Relaxed structures: Fm-3m Pt(100) on Cmcm CaPtO3(011)

10 cells of Pt(100) on 2 of CaPtO3(011), with [01-3] along [100]; the film is strained by +1.0% and −1.2% in the plane and +0.3% along its normal. The learned potential PET-MAD placed the film on the substrate, for up to three pairs of terminations. DFT then relaxed up to 6 Å on each side of the interface, with the rest of the substrate held and the rest of the film rigid, and the same atoms of each slab alone.

The interface (Ca32O96Pt92), relaxed in r2SCAN+rVV10:
220
Lattice="6.284 0 0 0 12.2933 0 0 0 48" pbc="T T F"
O 3.141 4.692 6.911
O 6.283 4.692 6.911
O 1.572 2.18 6.971
O 4.714 2.18 6.971
O 3.14 7.942 7.365
O 6.282 7.942 7.365
Ca 1.569 5.943 7.8
Ca 4.711 5.943 7.8
Pt 0.001 3.032 7.904
Pt 3.143 3.032 7.904
Pt 1.567 9.107 7.852
Pt 4.709 9.107 7.852
Ca 1.567 0.005 8.037
Ca 4.709 0.005 8.037
O 3.138 10.443 8.131
O 6.28 10.443 8.131
O 3.137 1.266 8.926
O 6.279 1.266 8.926
O 1.572 3.839 8.972
O 4.714 3.839 8.972
O 0.001 6.235 9.809
O 3.143 6.235 9.809
O 1.572 8.82 9.838
O 4.714 8.82 9.838
O 1.572 11.92 10.4
O 4.713 11.92 10.4
Ca 3.141 3.97 10.816
Ca 6.283 3.97 10.816
Pt 1.572 7.051 10.822
Pt 4.714 7.051 10.822
Pt 0 0.864 10.873
Pt 3.142 0.864 10.873
Ca 0.001 10.123 10.901
Ca 3.143 10.123 10.901
O 1.57 2.077 11.345
O 4.712 2.077 11.345
O 1.568 5.314 11.833
O 4.71 5.314 11.833
O 0.001 7.874 11.862
O 3.143 7.874 11.862
O 0 0.469 12.818
O 3.142 0.469 12.818
O 1.571 10.197 12.763
O 4.713 10.197 12.763
O 0 3.634 13.32
O 3.142 3.634 13.32
Ca 1.571 1.796 13.809
Ca 4.713 1.796 13.809
Pt 1.571 4.86 13.802
Pt 4.713 4.86 13.802
Ca 1.571 7.924 13.795
Ca 4.713 7.924 13.795
Pt 0 11.007 13.802
Pt 3.142 11.007 13.802
O 0 6.086 14.284
O 3.142 6.086 14.284
O 0 9.251 14.786
O 3.142 9.251 14.786
O 1.571 11.817 14.841
O 4.713 11.817 14.841
O 0 1.849 15.71
O 3.142 1.849 15.71
O 1.571 4.415 15.765
O 4.713 4.415 15.765
O 1.571 7.579 16.267
O 4.713 7.579 16.267
Pt 1.571 2.659 16.749
Pt 4.713 2.659 16.749
Pt 0 8.806 16.749
Pt 3.142 8.806 16.749
Ca 0 11.869 16.742
Ca 3.142 11.869 16.742
Ca 0 5.742 16.756
Ca 3.142 5.742 16.756
O 1.571 10.032 17.231
O 4.713 10.032 17.231
O 1.571 0.903 17.733
O 4.713 0.903 17.733
O 0 3.469 17.788
O 3.142 3.469 17.788
O 1.571 5.794 18.657
O 4.713 5.794 18.657
O 0 8.36 18.712
O 3.142 8.36 18.712
O 0 11.525 19.214
O 3.142 11.525 19.214
Pt 1.571 0.458 19.696
Pt 4.713 0.458 19.696
Ca 1.571 3.521 19.689
Ca 4.713 3.521 19.689
Pt 0 6.604 19.696
Pt 3.142 6.604 19.696
Ca 1.571 9.687 19.703
Ca 4.713 9.687 19.703
O 0 1.684 20.178
O 3.142 1.684 20.178
O 0 4.848 20.68
O 3.142 4.848 20.68
O 1.571 7.414 20.735
O 4.713 7.414 20.735
O 0 9.739 21.604
O 3.142 9.739 21.604
O 1.571 0.012 21.659
O 4.713 0.012 21.659
O 1.571 3.177 22.161
O 4.713 3.177 22.161
Pt 0 4.403 22.643
Pt 3.142 4.403 22.643
Ca 0 7.467 22.636
Ca 3.142 7.467 22.636
Pt 1.571 10.549 22.643
Pt 4.713 10.549 22.643
Ca 0 1.339 22.65
Ca 3.142 1.339 22.65
O 1.571 5.629 23.125
O 4.713 5.629 23.125
O 1.571 8.793 23.628
O 4.713 8.793 23.628
O 0 11.36 23.682
O 3.142 11.36 23.682
O 1.571 1.367 24.541
O 4.709 1.365 24.541
O 0.011 3.938 24.591
O 3.158 3.934 24.588
O 3.135 7.155 25.109
O 6.28 7.153 25.109
Ca 1.589 5.28 25.534
Ca 4.727 5.277 25.537
Pt 3.14 2.167 25.571
Pt 6.279 2.167 25.564
Pt 1.563 8.378 25.592
Pt 4.71 8.37 25.591
Ca 4.683 11.445 25.63
Ca 1.547 11.454 25.637
O 3.134 9.592 26.095
O 6.27 9.597 26.084
O 3.124 0.468 26.64
O 6.247 0.455 26.596
O 1.576 2.971 26.593
O 4.72 2.954 26.61
O 0.067 5.291 27.406
O 3.178 5.322 27.383
O 4.736 7.901 27.547
O 1.544 7.929 27.55
O 1.437 11.07 28.199
O 4.621 11.047 28.269
Ca 3.166 3.012 28.411
Ca 0.069 3.086 28.397
Pt 1.624 6.112 28.437
Pt 4.765 6.08 28.427
Ca 3.127 9.212 28.543
Ca 6.263 9.243 28.556
Pt 6.168 0.021 28.721
Pt 3.003 12.23 28.748
O 1.465 1.292 29.126
O 4.547 1.201 29.214
O 4.754 4.275 29.351
O 1.702 4.402 29.444
O 3.232 6.941 29.397
O 0.038 6.829 29.476
Pt 1.183 2.139 31.218
Pt 2.576 10.972 31.154
Pt 3.874 1.127 31.261
Pt 5.015 3.64 31.27
Pt 2.4 4.698 31.346
Pt 0.02 11.997 31.256
Pt 0.001 6.08 31.416
Pt 3.679 7.316 31.36
Pt 1.237 8.601 31.424
Pt 5.002 9.693 31.386
Pt 1.935 0.495 33.241
Pt 5.668 1.77 33.226
Pt 3.113 2.924 33.285
Pt 0.557 4.203 33.281
Pt 4.263 5.404 33.286
Pt 5.55 7.882 33.325
Pt 3.098 9.17 33.307
Pt 0.628 10.393 33.32
Pt 4.402 11.604 33.292
Pt 1.824 6.669 33.355
Pt 3.767 1.139 35.243
Pt 1.218 2.348 35.223
Pt 4.987 3.593 35.241
Pt 6.206 6.046 35.246
Pt 4.977 9.751 35.247
Pt 6.274 12.214 35.229
Pt 2.444 4.792 35.257
Pt 3.695 7.273 35.267
Pt 1.192 8.522 35.259
Pt 2.485 10.988 35.263
Pt 1.838 0.517 37.202
Pt 5.609 1.746 37.202
Pt 3.095 2.975 37.202
Pt 0.582 4.205 37.202
Pt 4.352 5.434 37.202
Pt 1.838 6.663 37.202
Pt 5.609 7.893 37.202
Pt 3.095 9.122 37.202
Pt 0.582 10.351 37.202
Pt 4.352 11.581 37.202
Pt 3.724 1.132 39.166
Pt 1.21 2.361 39.166
Pt 4.98 3.59 39.166
Pt 2.467 4.82 39.166
Pt 6.237 6.049 39.166
Pt 3.724 7.278 39.166
Pt 1.21 8.508 39.166
Pt 4.98 9.737 39.166
Pt 2.467 10.966 39.166
Pt 6.237 12.196 39.166
Pt 1.838 0.518 41.083
Pt 5.609 1.748 41.083
Pt 3.095 2.977 41.083
Pt 0.581 4.206 41.083
Pt 4.352 5.436 41.083
Pt 1.838 6.665 41.083
Pt 5.609 7.894 41.083
Pt 3.095 9.124 41.083
Pt 0.581 10.353 41.083
Pt 4.352 11.582 41.083

The strained slab of Fm-3m Pt(100) alone (Pt60), relaxed in r2SCAN+rVV10:
60
Lattice="6.284 0 0 0 12.2933 0 0 0 23.04" pbc="T T F"
Pt 3.716 1.121 6.662
Pt 1.203 2.351 6.662
Pt 4.974 3.58 6.661
Pt 2.461 4.809 6.661
Pt 6.231 6.038 6.66
Pt 3.716 7.267 6.661
Pt 1.203 8.497 6.661
Pt 4.971 9.725 6.661
Pt 2.458 10.957 6.661
Pt 6.229 12.184 6.661
Pt 1.828 0.503 8.575
Pt 5.599 1.732 8.575
Pt 3.086 2.962 8.575
Pt 0.572 4.191 8.575
Pt 4.342 5.42 8.574
Pt 1.829 6.649 8.573
Pt 5.599 7.878 8.574
Pt 3.084 9.107 8.575
Pt 0.57 10.337 8.575
Pt 4.341 11.566 8.575
Pt 3.711 1.115 10.538
Pt 1.196 2.344 10.539
Pt 4.968 3.574 10.539
Pt 2.454 4.802 10.538
Pt 6.224 6.032 10.538
Pt 3.71 7.261 10.537
Pt 1.197 8.49 10.538
Pt 4.966 9.719 10.538
Pt 2.453 10.949 10.538
Pt 6.224 12.178 10.538
Pt 1.825 0.499 12.5
Pt 5.596 1.728 12.5
Pt 3.082 2.958 12.5
Pt 0.568 4.187 12.5
Pt 4.339 5.416 12.5
Pt 1.825 6.646 12.5
Pt 5.596 7.875 12.5
Pt 3.082 9.104 12.5
Pt 0.568 10.334 12.5
Pt 4.339 11.563 12.5
Pt 3.71 1.114 14.464
Pt 1.197 2.343 14.464
Pt 4.967 3.572 14.464
Pt 2.454 4.802 14.464
Pt 6.224 6.031 14.464
Pt 3.71 7.261 14.464
Pt 1.197 8.49 14.464
Pt 4.967 9.719 14.464
Pt 2.454 10.948 14.464
Pt 6.224 12.178 14.464
Pt 1.825 0.501 16.38
Pt 5.596 1.73 16.38
Pt 3.082 2.959 16.38
Pt 0.568 4.189 16.38
Pt 4.339 5.418 16.38
Pt 1.825 6.647 16.38
Pt 5.596 7.877 16.38
Pt 3.082 9.106 16.38
Pt 0.568 10.335 16.38
Pt 4.339 11.565 16.38
